Relaxed surfaces of Ce2Ni4Al3 (Cmce)

Miller indices refer to the conventional cell with roughly a = 5.7 Å, b = 15.6 Å, c = 6.6 Å. A slab's termination, or an adsorbate's site, needn't be the most stable one. Unless it was free, the lattice is the bulk crystal's, which may come from another functional.

A (021) slab with H added as an adsorbate (48 Al, 32 Ce, 1 H and 64 Ni atoms), relaxed in RPBE with the first 74 atoms held:
145
Lattice="11.4406 0 0 0 20.6538 0 0 0 25.7696" pbc="T T F"
Al 2.86 18.528 6.809
Al 8.58 18.528 6.809
Ce 0 17.031 7.01
Ce 5.72 17.031 7.01
Ce 2.86 1.113 7.142
Ce 8.58 1.113 7.142
Ni 0 2.11 7.496
Ni 5.72 2.11 7.496
Ce 0 11.534 7.46
Ce 5.72 11.534 7.46
Ce 2.86 6.859 7.587
Ce 8.58 6.859 7.587
Ni 2.86 12.43 7.784
Ni 8.58 12.43 7.784
Al 1.419 4.022 7.865
Al 4.301 4.022 7.865
Al 7.139 4.022 7.865
Al 10.022 4.022 7.865
Al 1.468 14.413 8.161
Al 4.253 14.413 8.161
Al 7.188 14.413 8.161
Al 9.973 14.413 8.161
Ni 2.86 16.482 8.172
Ni 8.58 16.482 8.172
Ni 0 6.019 8.412
Ni 5.72 6.019 8.412
Ni 1.21 8.3 8.633
Ni 4.511 8.3 8.633
Ni 6.93 8.3 8.633
Ni 10.231 8.3 8.633
Ni 1.245 18.56 8.642
Ni 4.475 18.56 8.642
Ni 6.966 18.56 8.642
Ni 10.195 18.56 8.642
Al 0 0.025 8.761
Al 5.72 0.025 8.761
Al 2.86 10.248 8.962
Al 8.58 10.248 8.962
Ni 1.565 1.886 9.389
Ni 4.155 1.886 9.389
Ni 7.286 1.886 9.389
Ni 9.875 1.886 9.389
Ni 1.365 12.259 9.715
Ni 4.356 12.259 9.715
Ni 7.085 12.259 9.715
Ni 10.076 12.259 9.715
Ni 2.86 4.335 9.954
Ni 8.58 4.335 9.954
Ni 0 14.496 10.203
Ni 5.72 14.496 10.203
Al 1.42 16.603 10.168
Al 4.3 16.603 10.168
Al 7.141 16.603 10.168
Al 10.02 16.603 10.168
Al 1.411 6.507 10.429
Al 4.309 6.507 10.429
Al 7.131 6.507 10.429
Al 10.03 6.507 10.429
Ce 2.86 19.677 10.402
Ce 8.58 19.677 10.402
Ce 0 9.667 10.529
Ce 5.72 9.667 10.529
Ni 2.86 8.477 10.756
Ni 8.58 8.477 10.756
Ce 0 3.726 10.882
Ce 5.72 3.726 10.882
Ni 0 18.639 10.96
Ni 5.72 18.639 10.96
Ce 2.86 14.03 11.25
Ce 8.58 14.03 11.25
Al 2.86 2.134 11.468
Al 8.58 2.134 11.468
Al 0 12.518 11.802
Al 5.72 12.518 11.802
Ce 0 0.599 11.998
Ce 5.72 0.644 12.076
Ni 2.924 16.676 12.296
Ni 8.517 16.676 12.296
Ce 2.9 10.924 12.377
Ce 8.54 10.924 12.377
Ni 5.72 6.123 12.455
Ni 0 6.225 12.552
Ce 2.864 4.997 12.741
Ce 8.577 4.997 12.741
Al 4.287 8.111 12.845
Al 7.154 8.111 12.845
Ce 5.72 15.581 12.797
Al 1.464 8.178 12.87
Al 9.976 8.178 12.87
Ce 0 15.674 12.917
Ni 2.851 0.147 13.069
Ni 8.59 0.147 13.069
Al 1.436 18.714 13.078
Al 4.286 18.677 13.144
Al 7.155 18.677 13.144
Al 10.004 18.714 13.078
Ni 0 10.342 13.283
Ni 5.72 10.293 13.351
Ni 1.402 2.398 13.506
Ni 10.039 2.398 13.506
Ni 4.064 2.402 13.632
Ni 7.376 2.402 13.632
Ni 1.325 12.738 13.846
Ni 10.116 12.738 13.846
Ni 4.426 12.767 13.895
Ni 7.014 12.767 13.895
Al 5.72 4.271 14.22
Al 0 4.499 14.349
Al 2.883 14.626 14.529
Al 8.557 14.626 14.529
Ni 1.838 6.344 14.622
Ni 9.602 6.344 14.622
Ni 1.875 16.818 14.58
Ni 9.565 16.818 14.58
Ni 4.306 6.341 14.67
Ni 7.135 6.341 14.67
Ni 4.367 16.661 14.7
Ni 7.074 16.661 14.7
Ni 2.961 8.619 14.871
Ni 8.479 8.619 14.871
Al 1.37 0.246 15.102
Al 10.071 0.246 15.102
Al 4.297 0.264 15.121
Al 7.144 0.264 15.121
Ni 0 18.785 15.101
Ni 5.72 18.871 15.165
Al 1.456 10.55 15.348
Al 9.984 10.55 15.348
Ni 5.72 2.178 15.438
Al 4.281 10.693 15.445
Al 7.16 10.693 15.445
Ni 0 2.269 15.505
Ce 0 7.676 15.641
Ce 2.759 3.153 15.823
Ce 8.682 3.153 15.823
Ce 5.72 7.94 15.787
Ni 2.794 12.539 15.783
Ni 8.647 12.539 15.783
Ce 5.72 13.65 16.118
Al 0 16.58 16.079
Ce 0 13.381 16.158
Ce 2.879 18.323 16.24
Ce 8.561 18.323 16.24
Al 5.72 16.897 16.726
H 0 15.493 17.386

A (021) slab with S added as an adsorbate (48 Al, 32 Ce, 64 Ni and 1 S atoms), relaxed in RPBE with the first 74 atoms held:
145
Lattice="11.4406 0 0 0 20.6538 0 0 0 25.7696" pbc="T T F"
Al 2.86 18.528 6.809
Al 8.58 18.528 6.809
Ce 0 17.031 7.01
Ce 5.72 17.031 7.01
Ce 2.86 1.113 7.142
Ce 8.58 1.113 7.142
Ni 0 2.11 7.496
Ni 5.72 2.11 7.496
Ce 0 11.534 7.46
Ce 5.72 11.534 7.46
Ce 2.86 6.859 7.587
Ce 8.58 6.859 7.587
Ni 2.86 12.43 7.784
Ni 8.58 12.43 7.784
Al 1.419 4.022 7.865
Al 4.301 4.022 7.865
Al 7.139 4.022 7.865
Al 10.022 4.022 7.865
Al 1.468 14.413 8.161
Al 4.253 14.413 8.161
Al 7.188 14.413 8.161
Al 9.973 14.413 8.161
Ni 2.86 16.482 8.172
Ni 8.58 16.482 8.172
Ni 0 6.019 8.412
Ni 5.72 6.019 8.412
Ni 1.21 8.3 8.633
Ni 4.511 8.3 8.633
Ni 6.93 8.3 8.633
Ni 10.231 8.3 8.633
Ni 1.245 18.56 8.642
Ni 4.475 18.56 8.642
Ni 6.966 18.56 8.642
Ni 10.195 18.56 8.642
Al 0 0.025 8.761
Al 5.72 0.025 8.761
Al 2.86 10.248 8.962
Al 8.58 10.248 8.962
Ni 1.565 1.886 9.389
Ni 4.155 1.886 9.389
Ni 7.286 1.886 9.389
Ni 9.875 1.886 9.389
Ni 1.365 12.259 9.715
Ni 4.356 12.259 9.715
Ni 7.085 12.259 9.715
Ni 10.076 12.259 9.715
Ni 2.86 4.335 9.954
Ni 8.58 4.335 9.954
Ni 0 14.496 10.203
Ni 5.72 14.496 10.203
Al 1.42 16.603 10.168
Al 4.3 16.603 10.168
Al 7.141 16.603 10.168
Al 10.02 16.603 10.168
Al 1.411 6.507 10.429
Al 4.309 6.507 10.429
Al 7.131 6.507 10.429
Al 10.03 6.507 10.429
Ce 2.86 19.677 10.402
Ce 8.58 19.677 10.402
Ce 0 9.667 10.529
Ce 5.72 9.667 10.529
Ni 2.86 8.477 10.756
Ni 8.58 8.477 10.756
Ce 0 3.726 10.882
Ce 5.72 3.726 10.882
Ni 0 18.639 10.96
Ni 5.72 18.639 10.96
Ce 2.86 14.03 11.25
Ce 8.58 14.03 11.25
Al 2.86 2.134 11.468
Al 8.58 2.134 11.468
Al 0 12.518 11.802
Al 5.72 12.518 11.802
Ce 5.705 0.601 12.002
Ce 0.013 0.668 12.129
Ni 2.788 16.668 12.294
Ni 8.65 16.689 12.29
Ce 8.621 10.894 12.351
Ni 0.011 6.123 12.458
Ni 5.71 6.23 12.546
Ce 2.822 10.976 12.49
Ce 8.58 4.997 12.739
Ce 2.861 4.997 12.761
Al 1.44 8.127 12.848
Al 10.012 8.1 12.836
Ce 0.001 15.602 12.801
Al 4.253 8.195 12.862
Al 7.185 8.165 12.856
Ce 5.701 15.678 12.93
Ni 8.57 0.15 13.049
Ni 2.87 0.164 13.134
Al 4.261 18.711 13.078
Al 7.169 18.721 13.055
Al 1.449 18.679 13.172
Al 10.004 18.69 13.153
Ni 5.748 10.341 13.296
Ni 11.422 10.29 13.364
Ni 7.099 2.412 13.452
Ni 4.334 2.397 13.563
Ni 9.687 2.424 13.632
Ni 1.728 2.408 13.709
Ni 7.159 12.752 13.804
Ni 10.017 12.763 13.83
Ni 4.572 12.788 13.931
Ni 1.121 12.779 13.971
Al 0.006 4.29 14.208
Al 5.713 4.54 14.367
Al 2.815 14.594 14.47
Al 8.61 14.674 14.531
Ni 3.881 6.39 14.627
Ni 7.566 6.358 14.626
Ni 3.843 16.811 14.571
Ni 7.554 16.833 14.56
Ni 10.021 6.346 14.664
Ni 1.42 6.37 14.675
Ni 1.365 16.656 14.707
Ni 10.069 16.681 14.703
Ni 8.686 8.647 14.849
Ni 2.762 8.673 14.873
Ni 5.738 18.817 15.034
Al 7.155 0.248 15.123
Al 4.466 0.275 15.091
Al 9.969 0.229 15.156
Al 1.325 0.258 15.151
Ni 11.43 18.854 15.172
Ni 11.348 2.186 15.334
Al 4.312 10.582 15.388
Al 7.199 10.588 15.37
Ni 5.854 2.335 15.503
Al 1.401 10.709 15.489
Al 9.99 10.725 15.454
Ce 5.733 7.715 15.632
Ni 2.916 12.521 15.686
Ce 11.42 7.949 15.783
Ni 8.523 12.6 15.836
Ce 2.973 3.133 15.901
Ce 8.475 3.184 15.859
Ce 5.809 13.439 16.15
Ce 11.369 13.702 16.125
Al 5.703 16.685 16.162
Ce 8.558 18.25 16.292
Ce 2.9 18.321 16.329
Al 0.006 16.917 16.724
S 2.935 0.442 16.966

A (021) slab with S added as an adsorbate (48 Al, 32 Ce, 64 Ni and 1 S atoms), relaxed in RPBE with the first 74 atoms held:
145
Lattice="11.4406 0 0 0 20.6538 0 0 0 25.7696" pbc="T T F"
Al 2.86 18.528 6.809
Al 8.58 18.528 6.809
Ce 0 17.031 7.01
Ce 5.72 17.031 7.01
Ce 2.86 1.113 7.142
Ce 8.58 1.113 7.142
Ni 0 2.11 7.496
Ni 5.72 2.11 7.496
Ce 0 11.534 7.46
Ce 5.72 11.534 7.46
Ce 2.86 6.859 7.587
Ce 8.58 6.859 7.587
Ni 2.86 12.43 7.784
Ni 8.58 12.43 7.784
Al 1.419 4.022 7.865
Al 4.301 4.022 7.865
Al 7.139 4.022 7.865
Al 10.022 4.022 7.865
Al 1.468 14.413 8.161
Al 4.253 14.413 8.161
Al 7.188 14.413 8.161
Al 9.973 14.413 8.161
Ni 2.86 16.482 8.172
Ni 8.58 16.482 8.172
Ni 0 6.019 8.412
Ni 5.72 6.019 8.412
Ni 1.21 8.3 8.633
Ni 4.511 8.3 8.633
Ni 6.93 8.3 8.633
Ni 10.231 8.3 8.633
Ni 1.245 18.56 8.642
Ni 4.475 18.56 8.642
Ni 6.966 18.56 8.642
Ni 10.195 18.56 8.642
Al 0 0.025 8.761
Al 5.72 0.025 8.761
Al 2.86 10.248 8.962
Al 8.58 10.248 8.962
Ni 1.565 1.886 9.389
Ni 4.155 1.886 9.389
Ni 7.286 1.886 9.389
Ni 9.875 1.886 9.389
Ni 1.365 12.259 9.715
Ni 4.356 12.259 9.715
Ni 7.085 12.259 9.715
Ni 10.076 12.259 9.715
Ni 2.86 4.335 9.954
Ni 8.58 4.335 9.954
Ni 0 14.496 10.203
Ni 5.72 14.496 10.203
Al 1.42 16.603 10.168
Al 4.3 16.603 10.168
Al 7.141 16.603 10.168
Al 10.02 16.603 10.168
Al 1.411 6.507 10.429
Al 4.309 6.507 10.429
Al 7.131 6.507 10.429
Al 10.03 6.507 10.429
Ce 2.86 19.677 10.402
Ce 8.58 19.677 10.402
Ce 0 9.667 10.529
Ce 5.72 9.667 10.529
Ni 2.86 8.477 10.756
Ni 8.58 8.477 10.756
Ce 0 3.726 10.882
Ce 5.72 3.726 10.882
Ni 0 18.639 10.96
Ni 5.72 18.639 10.96
Ce 2.86 14.03 11.25
Ce 8.58 14.03 11.25
Al 2.86 2.134 11.468
Al 8.58 2.134 11.468
Al 0 12.518 11.802
Al 5.72 12.518 11.802
Ce 0 0.594 12.014
Ce 5.72 0.738 12.247
Ni 2.941 16.679 12.287
Ni 8.5 16.679 12.287
Ce 2.917 10.928 12.366
Ce 8.524 10.928 12.366
Ni 5.72 6.109 12.456
Ni 0 6.256 12.542
Ce 2.878 4.988 12.716
Ce 8.563 4.988 12.716
Ce 5.72 15.586 12.801
Al 4.283 8.097 12.853
Al 7.158 8.097 12.853
Al 1.452 8.218 12.898
Al 9.989 8.218 12.898
Ce 0 15.645 12.924
Ni 2.839 0.135 13.05
Ni 8.602 0.135 13.05
Al 1.444 18.696 13.062
Al 9.997 18.696 13.062
Al 4.292 18.686 13.159
Al 7.149 18.686 13.159
Ni 0 10.375 13.265
Ni 5.72 10.28 13.353
Ni 1.346 2.401 13.486
Ni 10.095 2.401 13.486
Ni 3.868 2.417 13.739
Ni 7.572 2.417 13.739
Ni 1.319 12.74 13.851
Ni 4.43 12.749 13.901
Ni 7.011 12.749 13.901
Ni 10.122 12.74 13.851
Al 5.72 4.228 14.188
Al 0 4.499 14.272
Al 2.9 14.609 14.529
Al 8.541 14.609 14.529
Ni 1.868 6.338 14.57
Ni 9.573 6.338 14.57
Ni 1.859 16.795 14.551
Ni 9.581 16.795 14.551
Ni 4.329 6.299 14.69
Ni 7.111 6.299 14.69
Ni 4.354 16.666 14.704
Ni 7.087 16.666 14.704
Ni 2.98 8.585 14.886
Ni 8.461 8.585 14.886
Ni 0 18.812 15.041
Al 1.386 0.267 15.099
Al 10.055 0.267 15.099
Al 4.225 0.235 15.189
Al 7.215 0.235 15.189
Ni 5.72 2.084 15.223
Ni 5.72 18.881 15.192
Al 1.451 10.49 15.331
Al 9.99 10.49 15.331
Ni 0 2.255 15.531
Al 4.279 10.673 15.451
Al 7.162 10.673 15.451
Ce 0 7.504 15.71
Ce 5.72 7.918 15.799
Ni 2.777 12.509 15.776
Ni 8.664 12.509 15.776
Ce 2.653 3.388 15.917
Ce 8.787 3.388 15.917
Ce 0 13.347 16.135
Ce 5.72 13.654 16.115
Al 0 16.644 16.137
Ce 2.811 18.264 16.275
Ce 8.63 18.264 16.275
Al 5.72 16.914 16.72
S 0 4.075 16.86

A (021) slab (18 Al, 12 Ce and 24 Ni atoms), relaxed in r2SCAN with the first 21 atoms held:
54
Lattice="5.7078 0 0 -2.8539 10.1047 0 0 0 29.8087" pbc="T T F"
Al 0 3.925 12.088
Ce 2.854 2.385 12.756
Ni 2.854 7.905 12.845
Ce 0 6.925 13.18
Al -1.427 9.863 13.448
Al 1.427 9.863 13.448
Ni 0 1.875 13.657
Ni 1.427 4.029 14.097
Ni 4.281 4.029 14.097
Al 2.854 5.985 14.57
Ni -1.427 7.94 15.044
Ni 1.427 7.94 15.044
Ni 0 10.094 15.484
Al 1.427 2.106 15.692
Al 4.281 2.106 15.692
Ce 0 5.044 15.961
Ni 2.854 4.064 16.295
Ce 2.854 9.585 16.385
Al 0 8.045 17.053
Ce 2.854 6.505 17.721
Ni 0 1.92 17.811
Ce 0 2.88 7.947
Ce 0 8.645 8.047
Ni 2.854 3.906 8.274
Al -1.444 5.827 8.475
Al 1.444 5.827 8.475
Ni 2.854 7.796 8.847
Ni -1.653 9.964 9.108
Ni 1.653 9.964 9.108
Al 2.854 1.763 9.473
Ni 1.263 3.731 10.018
Ni 4.445 3.731 10.018
Ni 0 6.003 10.535
Al -1.443 8.143 10.817
Al 1.443 8.143 10.817
Ce 0 1.048 11.008
Ni 0 10.088 11.243
Ce 2.854 5.421 11.389
Ce 2.854 0.892 18.262
Al 1.422 3.878 18.459
Al 4.285 3.878 18.459
Ni 0 5.964 18.539
Ni -1.243 8.151 19.137
Ni 1.243 8.151 19.137
Al 2.854 9.948 19.676
Ni 1.224 1.932 19.986
Ni 4.484 1.932 19.986
Ni 2.854 3.939 20.41
Al -1.437 5.936 20.589
Al 1.437 5.936 20.589
Ni 2.854 7.824 20.848
Ce 0 8.817 21.304
Ce 0 3.291 21.595
Al 2.854 1.931 21.743

A (101) slab (30 Al, 20 Ce and 40 Ni atoms), relaxed in r2SCAN:
90
Lattice="8.6145 0 0 0 15.553 0 0 0 24.7521" pbc="T T F"
Ce 5.932 1.758 7.731
Ce 1.625 13.795 7.731
Al 8.472 3.713 8.021
Al 4.164 11.84 8.021
Al 1.857 7.737 8.148
Al 6.165 7.816 8.148
Ni 8.202 1.245 8.17
Al 4.099 4.141 8.238
Al 8.406 11.412 8.238
Ni 3.895 14.308 8.17
Ni 1.895 5.148 8.265
Ni 6.326 5.194 8.301
Ni 4.051 6.568 8.27
Ni 8.359 8.985 8.27
Ni 2.019 10.359 8.301
Ni 6.202 10.405 8.265
Ce 2.216 1.65 8.379
Ce 6.523 13.903 8.379
Ce 8.258 6.119 9.783
Ce 3.951 9.434 9.783
Ni 6.504 1.193 10.126
Ni 2.197 14.36 10.126
Al 4.348 0.051 10.191
Ni 4.278 2.53 10.151
Al 6.494 3.667 10.248
Al 2.186 11.886 10.248
Ni 8.585 13.023 10.151
Al 0.04 15.502 10.191
Ni 0.156 2.539 10.32
Al 2.215 4.033 10.334
Ni 1.998 6.552 10.348
Ni 6.305 9.001 10.348
Al 6.523 11.52 10.334
Ni 4.463 13.014 10.32
Ce 4.664 6.216 10.585
Ce 0.356 9.337 10.585
Ce 2.043 1.561 12.13
Ce 6.35 13.992 12.13
Ni 6.657 5.181 12.257
Ni 2.349 10.371 12.257
Ni 4.57 1.183 12.376
Al 4.57 3.678 12.376
Al 0.263 4.092 12.376
Ni 0.263 6.593 12.376
Al 2.416 7.776 12.376
Al 6.724 7.776 12.376
Ni 4.57 8.96 12.376
Al 4.57 11.46 12.376
Al 0.263 11.875 12.376
Ni 0.263 14.37 12.376
Ni 2.483 5.181 12.495
Ni 6.791 10.371 12.495
Ce 7.097 1.561 12.622
Ce 2.79 13.992 12.622
Ce 4.476 6.216 14.167
Ce 0.169 9.337 14.167
Ni 0.369 2.539 14.432
Al 6.924 4.033 14.418
Ni 7.142 6.552 14.404
Ni 2.835 9.001 14.404
Al 2.617 11.52 14.418
Ni 4.677 13.014 14.432
Al 2.646 3.667 14.504
Al 6.954 11.886 14.504
Al 4.792 0.051 14.561
Ni 2.636 1.193 14.626
Ni 4.862 2.53 14.601
Ni 0.555 13.023 14.601
Ni 6.943 14.36 14.626
Al 0.485 15.502 14.561
Ce 0.882 6.119 14.969
Ce 5.189 9.434 14.969
Ce 6.924 1.65 16.373
Ce 2.617 13.903 16.373
Al 5.041 4.141 16.514
Ni 7.245 5.148 16.487
Ni 2.814 5.194 16.451
Ni 5.089 6.568 16.482
Ni 0.781 8.985 16.482
Ni 2.938 10.405 16.487
Ni 7.121 10.359 16.451
Al 0.734 11.412 16.514
Ni 0.938 1.245 16.582
Al 7.283 7.737 16.604
Al 2.975 7.816 16.604
Ni 5.245 14.308 16.582
Al 0.668 3.713 16.731
Al 4.976 11.84 16.731
Ce 3.208 1.758 17.021
Ce 7.515 13.795 17.021

A (010) slab (12 Al, 8 Ce and 16 Ni atoms), relaxed in r2SCAN:
36
Lattice="5.7078 0 0 0 6.4522 0 0 0 31.133" pbc="T T F"
Al 2.854 3.573 8.036
Ce 0 2.55 9.152
Ni 1.148 4.879 9.162
Ni 4.559 4.879 9.162
Ce 2.854 0.161 9.459
Ni 2.854 3.123 10.321
Ni 0 0.133 10.569
Al 1.409 4.637 11.536
Al 4.299 4.637 11.536
Al 1.453 1.733 11.827
Al 4.255 1.733 11.827
Ni 2.854 6.334 12.901
Ni 0 3.303 13.046
Ce 0 6.107 13.868
Ce 2.854 3.762 14.056
Ni 1.566 1.647 14.349
Ni 4.142 1.647 14.349
Al 0 3.223 15.501
Al 2.854 6.449 15.632
Ni 1.288 4.873 16.784
Ni 4.42 4.873 16.784
Ce 0 0.536 17.077
Ce 2.854 2.881 17.265
Ni 2.854 0.077 18.087
Ni 0 3.108 18.232
Al 1.401 4.959 19.306
Al 4.307 4.959 19.306
Al 1.445 1.411 19.597
Al 4.263 1.411 19.597
Ni 2.854 3.359 20.564
Ni 0 6.349 20.812
Ce 0 3.387 21.674
Ni 1.706 1.653 21.971
Ni 4.002 1.653 21.971
Ce 2.854 5.776 21.981
Al 0 0.347 23.097

A (111) slab (18 Al, 12 Ce and 24 Ni atoms), relaxed in r2SCAN:
54
Lattice="8.2836 0 0 -1.9665 8.3871 0 0 0 27.6919" pbc="T T F"
Ce 1.293 8.357 7.82
Ce 2.467 3.793 8.521
Al 4.098 6.566 8.487
Al 5.212 2.25 8.818
Ni 1.703 6.333 8.849
Ni 6.759 0.446 9.185
Ni 5.502 4.683 9.219
Al -0.401 5.399 9.454
Ni 7.447 2.997 9.555
Al 0.808 1.152 9.666
Ni 3.209 1.61 10.226
Ni 0.296 7.705 10.296
Al 2.824 8.107 10.52
Ni 2.914 5.645 10.766
Al 4.348 3.709 11.014
Ce 5.644 6.851 11.058
Ni 6.665 4.552 11.517
Ce 6.813 1.812 11.691
Ce 1.371 3.506 11.707
Ni 1.507 0.917 12.177
Ce 0.61 6.743 12.517
Al 3.906 1.344 12.618
Ni 3.731 7.857 13.022
Al 3.418 5.387 13.121
Ni 4.979 3.535 13.312
Ni 5.746 6.037 13.591
Al 0 0 13.846
Al -0.983 4.194 13.846
Ni 0.572 2.35 14.101
Ni 1.338 4.852 14.38
Al 2.9 3 14.571
Ni 2.587 0.53 14.67
Al 2.411 7.043 15.074
Ce 5.707 1.644 15.175
Ni 4.81 7.47 15.515
Ce 4.946 4.881 15.985
Ce -0.496 6.575 16.001
Ni -0.347 3.835 16.175
Ce 0.673 1.536 16.634
Al 1.969 4.679 16.678
Ni 3.403 2.742 16.926
Al 3.494 0.28 17.172
Ni 6.021 0.682 17.396
Ni 3.108 6.777 17.466
Al 5.509 7.235 18.026
Ni -1.13 5.391 18.137
Al 6.718 2.988 18.238
Ni 0.815 3.704 18.473
Ni -0.442 7.941 18.507
Ni 4.614 2.054 18.843
Al 1.106 6.137 18.874
Al 2.219 1.821 19.205
Ce 3.85 4.594 19.171
Ce 5.024 0.03 19.872
